Relaxed structures from a DFT study of MoOCl4 adsorbed on hydroxylated anatase TiO2(001), with 4.7 terminal OH per nm²

They can include metastable forms and reference structures, such as a clean host or a free molecule. Learned potentials proposed many of the starting structures, and made any amorphous part.

A slab (Cl4H12MoO79Ti36), relaxed in r2SCAN+rVV10 with the first 63 atoms held:
132
Lattice="11.3252 0 0 0 11.3252 0 0 0 33" pbc="T T F"
H 8.209 0.358 5
H 1.219 0.565 5.51
H 5.074 3.08 5.616
O 7.602 0.597 5.709
H 11.316 2.146 5.725
O 0.296 0.587 5.818
O 3.492 0.589 5.821
H 3.692 1.567 5.768
H 7.426 2.144 5.76
O 11.254 3.138 5.788
O 4.137 3.077 5.883
O 7.269 3.125 5.881
O 0.017 5.879 6.621
O 3.733 5.895 6.627
O 7.56 5.909 6.598
O 11.28 9.149 6.622
O 3.805 9.166 6.598
O 7.571 9.197 6.658
Ti 11.31 4.165 7.205
Ti 3.755 10.856 7.22
Ti 7.536 10.867 7.233
Ti 3.772 4.221 7.28
Ti 7.527 4.213 7.252
Ti 11.322 10.812 7.269
Ti -0.001 7.499 7.414
Ti 3.772 7.538 7.405
Ti 7.549 7.511 7.417
O 9.453 11.131 7.65
O 5.666 11.151 7.643
O 1.909 3.917 7.657
O 9.411 4.004 7.693
O 5.644 4.198 7.778
O 5.663 7.532 7.775
O 9.434 7.519 7.785
O 1.884 7.566 7.78
O 1.871 10.9 7.752
O 3.765 3.738 9.233
O 7.541 3.722 9.218
O 11.323 3.737 9.187
O 7.551 11.246 9.197
O 11.315 11.25 9.237
O 3.781 11.277 9.204
O 3.774 7.502 9.328
O 7.546 7.479 9.333
O 11.324 7.494 9.337
Ti 1.874 3.714 9.639
Ti 9.431 3.734 9.633
Ti 5.655 11.305 9.639
Ti 9.438 11.298 9.65
Ti 5.659 3.75 9.663
Ti 1.887 7.501 9.727
Ti 5.658 7.518 9.728
Ti 9.437 7.51 9.728
Ti 1.89 11.271 9.658
O 1.877 1.839 10.058
O 5.665 1.846 10.059
O 9.434 1.844 10.06
O 1.883 5.615 10.093
O 5.657 5.631 10.125
O 9.435 5.617 10.103
O 1.894 9.389 10.119
O 5.66 9.404 10.093
O 9.427 9.398 10.096
O 5.653 11.294 11.63
O 9.435 11.293 11.635
O 1.879 3.716 11.672
O 5.663 3.722 11.691
O 9.427 3.72 11.68
O 1.87 7.506 11.676
O 5.668 7.518 11.69
O 9.432 7.511 11.684
O 1.888 11.288 11.653
Ti 1.875 9.408 12.035
Ti 5.664 9.415 12.026
Ti 9.432 9.415 12.028
Ti 5.664 1.849 12.104
Ti 1.882 1.852 12.106
Ti 9.434 1.863 12.098
Ti 1.869 5.602 12.102
Ti 5.669 5.599 12.116
Ti 9.431 5.601 12.121
O 3.769 9.373 12.42
O 7.547 9.389 12.423
O 11.318 9.38 12.429
O 3.772 1.814 12.542
O 7.551 1.799 12.531
O 11.319 1.804 12.537
O 3.771 5.616 12.52
O 11.318 5.587 12.542
O 7.541 5.604 12.561
O 9.439 5.915 14.046
O 1.89 5.976 14.015
O 1.883 9.443 13.988
O 5.657 9.46 13.975
O 9.431 9.463 13.98
O 1.885 1.7 14.076
O 5.664 1.672 14.063
O 9.433 1.716 14.081
O 5.635 5.849 14.079
Ti 3.77 9.411 14.322
Ti 7.545 9.407 14.343
Ti 11.317 9.413 14.348
Ti 3.775 1.438 14.518
Ti 7.555 1.426 14.523
Ti 11.315 1.438 14.525
Ti 3.772 6.099 14.459
Ti 7.552 6.069 14.541
Ti 11.32 6.094 14.516
O 3.778 7.776 15.107
O 7.53 7.794 15.13
O 11.313 7.807 15.144
O 0.005 11.098 15.109
O 3.769 11.09 15.067
O 7.54 11.087 15.113
O 3.599 4.931 15.869
O 0.088 5.04 15.911
O 7.581 5.031 15.94
O 0.007 2.482 16.037
O 7.515 2.466 16.036
H 3.834 3.408 16.004
H 0.013 4.05 16.034
O 3.826 2.404 16.096
H 7.583 4.04 16.063
H 2.793 5.004 16.406
H 0.531 2.184 16.797
H 6.964 2.169 16.777
Cl 2.15 0.421 17.739
Cl 5.422 0.396 17.779
Mo 3.795 1.921 18.396
Cl 2.143 3.579 18.388
Cl 5.375 3.596 18.4
O 3.768 1.592 20.016

A slab (Cl4H12MoO79Ti36), relaxed in r2SCAN+rVV10 with the first 63 atoms held:
132
Lattice="11.3252 0 0 0 11.3252 0 0 0 33" pbc="T T F"
H 8.209 0.358 5
H 1.219 0.565 5.51
H 5.074 3.08 5.616
O 7.602 0.597 5.709
H 11.316 2.146 5.725
O 0.296 0.587 5.818
O 3.492 0.589 5.821
H 3.692 1.567 5.768
H 7.426 2.144 5.76
O 11.254 3.138 5.788
O 4.137 3.077 5.883
O 7.269 3.125 5.881
O 0.017 5.879 6.621
O 3.733 5.895 6.627
O 7.56 5.909 6.598
O 11.28 9.149 6.622
O 3.805 9.166 6.598
O 7.571 9.197 6.658
Ti 11.31 4.165 7.205
Ti 3.755 10.856 7.22
Ti 7.536 10.867 7.233
Ti 3.772 4.221 7.28
Ti 7.527 4.213 7.252
Ti 11.322 10.812 7.269
Ti -0.001 7.499 7.414
Ti 3.772 7.538 7.405
Ti 7.549 7.511 7.417
O 9.453 11.131 7.65
O 5.666 11.151 7.643
O 1.909 3.917 7.657
O 9.411 4.004 7.693
O 5.644 4.198 7.778
O 5.663 7.532 7.775
O 9.434 7.519 7.785
O 1.884 7.566 7.78
O 1.871 10.9 7.752
O 3.765 3.738 9.233
O 7.541 3.722 9.218
O 11.323 3.737 9.187
O 7.551 11.246 9.197
O 11.315 11.25 9.237
O 3.781 11.277 9.204
O 3.774 7.502 9.328
O 7.546 7.479 9.333
O 11.324 7.494 9.337
Ti 1.874 3.714 9.639
Ti 9.431 3.734 9.633
Ti 5.655 11.305 9.639
Ti 9.438 11.298 9.65
Ti 5.659 3.75 9.663
Ti 1.887 7.501 9.727
Ti 5.658 7.518 9.728
Ti 9.437 7.51 9.728
Ti 1.89 11.271 9.658
O 1.877 1.839 10.058
O 5.665 1.846 10.059
O 9.434 1.844 10.06
O 1.883 5.615 10.093
O 5.657 5.631 10.125
O 9.435 5.617 10.103
O 1.894 9.389 10.119
O 5.66 9.404 10.093
O 9.427 9.398 10.096
O 1.895 11.289 11.643
O 5.659 11.291 11.614
O 9.422 11.298 11.635
O 1.868 3.718 11.672
O 5.666 3.726 11.694
O 9.436 3.728 11.677
O 1.887 7.504 11.694
O 5.651 7.52 11.693
O 9.438 7.514 11.686
Ti 1.892 9.404 12.036
Ti 5.658 9.413 12.029
Ti 9.425 9.417 12.025
Ti 1.893 1.843 12.099
Ti 5.658 1.839 12.088
Ti 9.425 1.868 12.089
Ti 1.884 5.589 12.116
Ti 5.662 5.598 12.127
Ti 9.427 5.604 12.121
O 3.773 9.429 12.433
O 7.544 9.403 12.424
O 11.322 9.429 12.415
O 3.771 1.845 12.526
O 7.554 1.821 12.517
O 11.31 1.808 12.528
O -0.001 5.622 12.548
O 3.768 5.621 12.548
O 7.544 5.626 12.56
O 5.671 1.5 14.003
O 1.882 1.606 14.046
O 1.881 9.435 13.986
O 5.659 9.437 13.983
O 9.435 9.43 13.974
O 9.42 1.722 14.092
O 1.881 5.819 14.078
O 5.644 5.826 14.088
O 9.447 5.861 14.057
Ti 7.544 9.401 14.346
Ti 11.32 9.434 14.318
Ti 3.773 9.426 14.352
Ti 3.78 1.405 14.509
Ti 7.547 1.401 14.493
Ti 11.317 1.43 14.484
Ti 3.778 6.071 14.522
Ti 11.321 6.082 14.514
Ti 7.554 6.064 14.553
O 0.004 7.771 15.057
O 3.756 7.752 15.098
O 7.542 7.781 15.133
O 7.576 11.06 15.124
O 11.312 11.09 15.107
O 3.759 11.041 15.162
O 3.91 2.475 15.899
O 7.269 2.498 15.945
O 0.065 2.576 15.909
H 3.84 3.472 16.004
H 11.232 4.113 15.988
O 3.741 5.012 16.022
O 7.603 5.056 15.982
H 7.572 4.065 16.063
O 11.271 5.115 16.075
H 6.378 2.446 16.328
H 0.699 2.479 16.64
H 3.154 5.266 16.755
Cl 1.687 7.012 17.746
Cl 9.74 7.166 17.782
Cl 1.6 3.881 18.342
Cl 9.706 3.931 18.38
Mo 11.271 5.596 18.389
O 0.005 5.892 20.015

A slab (Cl4H12MoO79Ti36), relaxed in r2SCAN+rVV10 with the first 63 atoms held:
132
Lattice="11.3252 0 0 0 11.3252 0 0 0 33" pbc="T T F"
H 8.209 0.358 5
H 1.219 0.565 5.51
H 5.074 3.08 5.616
O 7.602 0.597 5.709
H 11.316 2.146 5.725
O 0.296 0.587 5.818
O 3.492 0.589 5.821
H 3.692 1.567 5.768
H 7.426 2.144 5.76
O 11.254 3.138 5.788
O 4.137 3.077 5.883
O 7.269 3.125 5.881
O 0.017 5.879 6.621
O 3.733 5.895 6.627
O 7.56 5.909 6.598
O 11.28 9.149 6.622
O 3.805 9.166 6.598
O 7.571 9.197 6.658
Ti 11.31 4.165 7.205
Ti 3.755 10.856 7.22
Ti 7.536 10.867 7.233
Ti 3.772 4.221 7.28
Ti 7.527 4.213 7.252
Ti 11.322 10.812 7.269
Ti -0.001 7.499 7.414
Ti 3.772 7.538 7.405
Ti 7.549 7.511 7.417
O 9.453 11.131 7.65
O 5.666 11.151 7.643
O 1.909 3.917 7.657
O 9.411 4.004 7.693
O 5.644 4.198 7.778
O 5.663 7.532 7.775
O 9.434 7.519 7.785
O 1.884 7.566 7.78
O 1.871 10.9 7.752
O 3.765 3.738 9.233
O 7.541 3.722 9.218
O 11.323 3.737 9.187
O 7.551 11.246 9.197
O 11.315 11.25 9.237
O 3.781 11.277 9.204
O 3.774 7.502 9.328
O 7.546 7.479 9.333
O 11.324 7.494 9.337
Ti 1.874 3.714 9.639
Ti 9.431 3.734 9.633
Ti 5.655 11.305 9.639
Ti 9.438 11.298 9.65
Ti 5.659 3.75 9.663
Ti 1.887 7.501 9.727
Ti 5.658 7.518 9.728
Ti 9.437 7.51 9.728
Ti 1.89 11.271 9.658
O 1.877 1.839 10.058
O 5.665 1.846 10.059
O 9.434 1.844 10.06
O 1.883 5.615 10.093
O 5.657 5.631 10.125
O 9.435 5.617 10.103
O 1.894 9.389 10.119
O 5.66 9.404 10.093
O 9.427 9.398 10.096
O 1.892 11.292 11.632
O 5.659 11.295 11.646
O 9.42 11.297 11.619
O 1.927 3.702 11.652
O 5.656 3.736 11.685
O 9.384 3.708 11.661
O 1.839 7.504 11.717
O 5.658 7.535 11.666
O 9.483 7.512 11.711
Ti 5.657 9.417 12.041
Ti 9.487 9.412 12.046
Ti 1.943 1.829 12.066
Ti 9.366 1.846 12.061
Ti 5.65 1.877 12.079
Ti 1.865 5.571 12.11
Ti 5.662 5.636 12.11
Ti 9.453 5.58 12.119
Ti 1.833 9.401 12.057
O 3.748 9.406 12.441
O 7.571 9.38 12.434
O 3.775 1.82 12.509
O 7.534 1.81 12.497
O 11.311 1.872 12.492
O 0.002 5.494 12.468
O 7.546 5.64 12.531
O 3.77 5.656 12.512
O 11.321 9.493 12.454
O 1.866 1.587 14.027
O 9.423 1.618 14.041
O 5.664 1.819 14.043
O 5.649 6.013 14.014
O 5.662 9.294 13.976
O 1.841 9.581 14.047
O 9.472 9.571 14.034
O 1.916 5.583 14.097
O 9.425 5.615 14.083
Ti 11.315 1.769 14.341
Ti 3.761 9.419 14.33
Ti 7.561 9.381 14.319
O 0.015 7.545 14.434
Ti 7.502 1.443 14.488
Ti 3.787 1.465 14.518
Ti 7.547 6.035 14.509
Ti 3.757 6.059 14.478
Ti 11.321 9.298 14.479
Ti 11.318 5.724 14.553
O 0.002 3.569 14.902
O 3.939 11.082 15.042
O 7.392 11.097 14.998
O 3.639 7.746 15.065
O 7.672 7.747 15.088
O 11.312 0.044 15.317
O 3.686 2.475 15.945
H 0.041 3.631 15.874
O 4.131 4.999 15.941
O 7.285 5.01 15.932
O 7.591 2.463 16.019
H 3.787 3.467 16.036
H 7.431 4.031 16.06
H 5.065 5.025 16.215
O 11.323 5.663 16.368
H 7.975 2.031 16.797
H 0.004 6.435 16.946
Cl 11.266 8.986 16.882
O 0.028 1.977 17.058
Mo 0.037 0.299 17.234
Cl 9.055 0.004 17.415
Cl 2.267 11.247 17.389
Cl 0 11.272 19.515

A slab (Cl4H12MoO79Ti36), relaxed in r2SCAN+rVV10 with the first 63 atoms held:
132
Lattice="11.3252 0 0 0 11.3252 0 0 0 33" pbc="T T F"
H 8.209 0.358 5
H 1.219 0.565 5.51
H 5.074 3.08 5.616
O 7.602 0.597 5.709
H 11.316 2.146 5.725
O 0.296 0.587 5.818
O 3.492 0.589 5.821
H 3.692 1.567 5.768
H 7.426 2.144 5.76
O 11.254 3.138 5.788
O 4.137 3.077 5.883
O 7.269 3.125 5.881
O 0.017 5.879 6.621
O 3.733 5.895 6.627
O 7.56 5.909 6.598
O 11.28 9.149 6.622
O 3.805 9.166 6.598
O 7.571 9.197 6.658
Ti 11.31 4.165 7.205
Ti 3.755 10.856 7.22
Ti 7.536 10.867 7.233
Ti 3.772 4.221 7.28
Ti 7.527 4.213 7.252
Ti 11.322 10.812 7.269
Ti -0.001 7.499 7.414
Ti 3.772 7.538 7.405
Ti 7.549 7.511 7.417
O 9.453 11.131 7.65
O 5.666 11.151 7.643
O 1.909 3.917 7.657
O 9.411 4.004 7.693
O 5.644 4.198 7.778
O 5.663 7.532 7.775
O 9.434 7.519 7.785
O 1.884 7.566 7.78
O 1.871 10.9 7.752
O 3.765 3.738 9.233
O 7.541 3.722 9.218
O 11.323 3.737 9.187
O 7.551 11.246 9.197
O 11.315 11.25 9.237
O 3.781 11.277 9.204
O 3.774 7.502 9.328
O 7.546 7.479 9.333
O 11.324 7.494 9.337
Ti 1.874 3.714 9.639
Ti 9.431 3.734 9.633
Ti 5.655 11.305 9.639
Ti 9.438 11.298 9.65
Ti 5.659 3.75 9.663
Ti 1.887 7.501 9.727
Ti 5.658 7.518 9.728
Ti 9.437 7.51 9.728
Ti 1.89 11.271 9.658
O 1.877 1.839 10.058
O 5.665 1.846 10.059
O 9.434 1.844 10.06
O 1.883 5.615 10.093
O 5.657 5.631 10.125
O 9.435 5.617 10.103
O 1.894 9.389 10.119
O 5.66 9.404 10.093
O 9.427 9.398 10.096
O 5.638 11.279 11.61
O 1.912 3.733 11.651
O 5.673 3.728 11.695
O 9.402 3.745 11.665
O 1.872 7.49 11.693
O 5.664 7.521 11.694
O 9.429 7.503 11.663
O 1.847 11.291 11.671
O 9.462 11.295 11.657
Ti 5.646 9.415 12.046
Ti 9.446 9.422 12.034
Ti 5.654 1.824 12.084
Ti 1.864 1.859 12.107
Ti 9.453 1.882 12.098
Ti 1.942 5.593 12.088
Ti 5.68 5.591 12.105
Ti 9.396 5.62 12.087
Ti 1.821 9.41 12.062
O 7.54 9.42 12.442
O 3.767 1.83 12.514
O 7.551 1.79 12.49
O 11.316 1.925 12.478
O 0.008 5.559 12.549
O 3.788 5.63 12.517
O 3.741 9.419 12.451
O 11.299 9.358 12.459
O 7.563 5.619 12.557
O 5.673 1.467 13.979
O 9.483 5.996 14.038
O 9.441 9.207 13.968
O 1.828 9.343 14.019
O 5.641 9.432 14
O 1.89 1.837 14.081
O 9.402 1.865 14.084
O 1.903 5.741 14.074
O 5.665 5.807 14.059
Ti 3.728 9.408 14.341
Ti 11.324 5.711 14.418
Ti 7.535 9.371 14.355
Ti 3.782 1.437 14.494
Ti 7.562 1.407 14.456
Ti 3.813 6.032 14.499
Ti 7.557 6.06 14.544
Ti 11.256 9.5 14.455
Ti 0.008 1.744 14.562
O 11.307 11.241 14.573
O 11.301 3.891 14.921
O 3.766 7.699 15.063
O 3.699 11.062 15.081
O 7.664 11.051 15.059
O 7.479 7.752 15.17
O 0.382 7.543 15.287
O 4.067 2.44 15.927
O 7.174 2.461 15.924
H 11.082 3.801 15.866
O 7.609 4.964 15.897
H 3.975 3.434 16.023
H 7.488 3.97 15.98
O 3.855 4.969 16
H 6.239 2.42 16.196
O 11.237 1.843 16.385
H 3.337 5.297 16.75
Cl 10.298 9.521 16.765
H 11.081 1.066 16.933
Cl 10.338 5.851 16.982
Mo 0.729 7.585 17.137
Cl 2.149 9.39 17.246
O 1.937 6.434 17.29
Cl 0.045 7.73 19.301
